Relaxed point defects in Al3Nb2ScMg (P-6m2)

Each is one defect in a periodic cell, named by the atoms that it adds and removes. Nearby atoms may have rearranged, and its site needn't be the most stable one. Unless it was free, the lattice is the bulk crystal's, which may come from another functional.

One Sc vacancy (Al24Mg8Nb16Sc7), relaxed in r2SCAN:
55
Lattice="0 0 -10.4558 -5.2549 -9.1018 0 -5.2549 9.1018 0" pbc="T T T"
Al -9.18 -2.266 -10.44
Al -6.577 -2.271 -10.44
Al -3.933 -2.271 -10.44
Al -1.33 -2.266 -10.44
Al -7.883 -0.01 -10.44
Al -2.627 -0.01 -10.44
Al -6.56 2.28 -10.44
Al -3.95 2.28 -10.44
Al -5.255 4.532 -10.44
Nb -5.255 0 -9.064
Nb -7.822 4.586 -9.068
Nb -2.688 4.586 -9.068
Nb -5.255 9.032 -9.068
Mg -5.255 -3.203 -7.842
Sc -7.868 -1.509 -7.842
Sc -2.641 -1.509 -7.842
Mg -8.029 1.602 -7.842
Mg -2.481 1.602 -7.842
Sc -5.255 3.018 -7.842
Mg -5.255 6.068 -7.842
Nb -5.255 0 -6.619
Nb -7.822 4.586 -6.616
Nb -2.688 4.586 -6.616
Nb -5.255 9.032 -6.616
Al -6.555 -6.818 -5.22
Al -3.955 -6.818 -5.22
Al -5.255 -4.567 -5.22
Al -9.18 -2.266 -5.244
Al -6.577 -2.271 -5.244
Al -3.933 -2.271 -5.244
Al -1.33 -2.266 -5.244
Al -7.883 -0.01 -5.244
Al -2.627 -0.01 -5.244
Al -6.56 2.28 -5.244
Al -3.95 2.28 -5.244
Al -5.255 4.532 -5.244
Nb -5.255 -9.096 -3.875
Nb -7.878 -4.554 -3.875
Nb -2.632 -4.554 -3.875
Nb -5.255 0 -3.861
Sc -5.255 -6.068 -2.614
Mg -5.255 -3.039 -2.614
Sc -7.891 -1.522 -2.614
Sc -2.619 -1.522 -2.614
Mg -7.887 1.519 -2.614
Mg -2.623 1.519 -2.614
Sc -5.255 3.044 -2.614
Mg -5.255 6.068 -2.614
Nb -5.255 -9.096 -1.353
Nb -7.878 -4.554 -1.353
Nb -2.632 -4.554 -1.353
Nb -5.255 0 -1.367
Al -6.555 -6.818 -0.007
Al -3.955 -6.818 -0.007
Al -5.255 -4.567 -0.007

One Mg vacancy (Al24Mg7Nb16Sc8), relaxed in r2SCAN:
55
Lattice="0 0 -10.4558 -5.2549 -9.1018 0 -5.2549 9.1018 0" pbc="T T T"
Al -6.553 -6.819 -10.444
Al -3.944 -6.825 -10.449
Al -5.253 -4.568 -10.444
Al -9.182 -2.265 -10.444
Al -6.583 -2.265 -10.444
Al -3.931 -2.27 -10.45
Al -1.324 -2.27 -10.45
Al -7.882 -0.003 -10.449
Al -2.627 -0.012 -10.45
Al -6.566 2.277 -10.449
Al -3.957 2.282 -10.444
Al -5.257 4.534 -10.444
Nb -2.627 -4.505 -9.068
Nb -5.215 -0.023 -9.068
Nb -0.04 -0.023 -9.068
Nb -2.627 4.551 -9.073
Sc -5.147 -6.13 -7.842
Mg -5.276 -3.046 -7.842
Sc -2.627 -1.517 -7.842
Sc -7.882 -1.393 -7.842
Mg -2.627 1.541 -7.842
Sc -5.363 2.972 -7.842
Mg -5.234 6.056 -7.842
Nb -2.627 -4.505 -6.616
Nb -5.215 -0.023 -6.616
Nb -0.04 -0.023 -6.616
Nb -2.627 4.551 -6.611
Al -6.553 -6.819 -5.239
Al -3.944 -6.825 -5.235
Al -5.253 -4.568 -5.239
Al -9.182 -2.265 -5.239
Al -6.583 -2.265 -5.239
Al -3.931 -2.27 -5.234
Al -1.324 -2.27 -5.234
Al -7.882 -0.003 -5.235
Al -2.627 -0.012 -5.234
Al -6.566 2.277 -5.235
Al -3.957 2.282 -5.239
Al -5.257 4.534 -5.239
Nb -10.506 0.002 -3.858
Nb -5.259 0.002 -3.858
Nb -7.882 4.546 -3.858
Nb -2.627 4.551 -3.856
Sc -5.255 -6.068 -2.614
Mg -5.255 -3.034 -2.614
Sc -7.882 -1.517 -2.614
Sc -2.627 -1.517 -2.614
Mg -7.882 1.517 -2.614
Mg -2.627 1.517 -2.614
Sc -5.255 3.034 -2.614
Mg -5.255 6.068 -2.614
Nb -10.506 0.002 -1.37
Nb -5.259 0.002 -1.37
Nb -7.882 4.546 -1.37
Nb -2.627 4.551 -1.372

One Nb vacancy (Al24Mg8Nb15Sc8), relaxed in r2SCAN:
55
Lattice="0 0 -10.4558 -5.2549 -9.1018 0 -5.2549 9.1018 0" pbc="T T T"
Nb -2.633 -4.518 -9.12
Nb -5.381 0.001 -9.124
Nb -2.634 4.506 -9.126
Al -5.247 9.08 -9.06
Sc -5.271 -6.094 -7.879
Mg -5.253 -3.034 -7.879
Sc -7.904 -1.513 -7.869
Sc -2.62 -1.468 -7.901
Mg -7.891 1.523 -7.852
Sc -5.267 3.028 -7.861
Mg -5.275 6.062 -7.856
Mg -2.657 1.554 -7.818
Nb -2.638 -4.541 -6.626
Nb -5.268 -0.003 -6.64
Nb -2.635 4.545 -6.628
Nb -0.015 -0.002 -6.45
Al -3.963 -6.822 -5.252
Al -5.264 -4.56 -5.263
Al -9.194 -2.267 -5.252
Al -6.586 -2.267 -5.262
Al -3.942 -2.258 -5.262
Al -7.891 -0.014 -5.25
Al -6.564 -6.822 -5.244
Al -1.332 -2.259 -5.249
Al -2.637 -0.012 -5.248
Al -6.563 2.281 -5.243
Al -3.968 2.283 -5.239
Al -5.265 4.535 -5.242
Nb -2.634 -4.544 -3.886
Nb -5.26 0.001 -3.863
Nb -2.633 4.546 -3.882
Nb -0.003 -0.001 -3.82
Sc -5.267 -6.068 -2.633
Mg -5.253 -3.028 -2.635
Sc -7.882 -1.513 -2.638
Sc -2.641 -1.487 -2.604
Mg -7.889 1.511 -2.639
Mg -2.635 1.526 -2.629
Sc -5.258 3.028 -2.614
Mg -5.268 6.075 -2.635
Nb -2.633 -4.513 -1.425
Nb -5.314 -0.003 -1.39
Nb -2.617 4.53 -1.418
Nb -10.43 -0.005 -1.329
Al -3.937 -6.786 -0.105
Al -9.178 -2.302 -0.103
Al -1.326 -2.177 -0.089
Al -7.887 -0.008 -0.096
Al -1.299 2.2 -0.087
Al -5.26 -4.572 -0.024
Al -6.601 -2.286 -0.015
Al -3.912 -2.165 -0.019
Al -3.952 2.179 -0.008
Al -6.579 2.309 -0.003
Al -5.26 4.543 -0.012

One Al vacancy (Al23Mg8Nb16Sc8), relaxed in r2SCAN:
55
Lattice="0 0 -10.4558 -5.2549 -9.1018 0 -5.2549 9.1018 0" pbc="T T T"
Nb -7.85 -4.57 -9.078
Nb -2.587 -4.483 -9.094
Nb -0.039 -0.069 -9.094
Nb -5.286 0.018 -9.084
Sc -5.231 -6.082 -7.877
Mg -5.259 -3.039 -7.85
Sc -7.891 -1.508 -7.851
Mg -2.625 1.523 -7.85
Sc -5.267 3.037 -7.851
Sc -2.628 -1.517 -7.841
Mg -7.875 1.513 -7.841
Mg -5.259 6.07 -7.843
Nb -7.878 -4.554 -6.601
Nb -2.63 -4.545 -6.619
Nb -5.262 0.004 -6.606
Nb -0.007 -0.001 -6.619
Al -6.552 -6.825 -5.228
Al -3.955 -6.818 -5.228
Al -5.247 -4.566 -5.228
Al -9.19 -2.264 -5.228
Al -6.583 -2.266 -5.228
Al -3.932 -2.269 -5.228
Al -1.329 -2.267 -5.228
Al -7.889 -0.01 -5.228
Al -2.629 -0.011 -5.228
Al -6.563 2.286 -5.228
Al -3.956 2.283 -5.228
Al -5.261 4.54 -5.228
Nb -7.878 -4.554 -3.855
Nb -5.262 0.004 -3.85
Nb -2.63 -4.545 -3.837
Nb -0.007 -0.001 -3.837
Sc -5.231 -6.082 -2.579
Mg -5.259 -3.039 -2.606
Sc -7.891 -1.508 -2.605
Sc -2.628 -1.517 -2.615
Mg -7.875 1.513 -2.615
Mg -2.625 1.523 -2.606
Sc -5.267 3.037 -2.605
Mg -5.259 6.07 -2.613
Nb -7.85 -4.57 -1.378
Nb -2.587 -4.483 -1.362
Nb -0.039 -0.069 -1.362
Nb -5.286 0.018 -1.372
Al -6.467 -6.862 0
Al -5.173 -4.621 0
Al -9.164 -2.293 0
Al -6.58 -2.267 0
Al -1.328 -2.267 0
Al -3.943 -2.249 0
Al -7.967 0.029 0
Al -2.651 -0.012 0
Al -6.636 2.334 0
Al -3.954 2.281 0
Al -5.223 4.532 0
